Relaxed surfaces of Y3Si2 (Cmmm)

Miller indices refer to the conventional cell with roughly a = 3.8 Å, b = 15.1 Å, c = 4.2 Å. A slab's termination, or an adsorbate's site, needn't be the most stable one. Unless it was free, the lattice is the bulk crystal's, which may come from another functional.

A (010) slab with Si2Y2 beyond the crystal's formula (Si4Y5, net moment 1 μB), relaxed in r2SCAN:
9
Lattice="3.8298 0 0 0 4.2413 0 0 0 25.9234" pbc="T T F"
Y 0 2.121 7.779
Si 1.915 0 8.36
Si 0 0 9.958
Y 1.915 2.121 10.694
Y 0 0 12.962
Y 1.915 2.121 15.229
Si 0 0 15.965
Si 1.915 0 17.563
Y 0 2.121 18.145
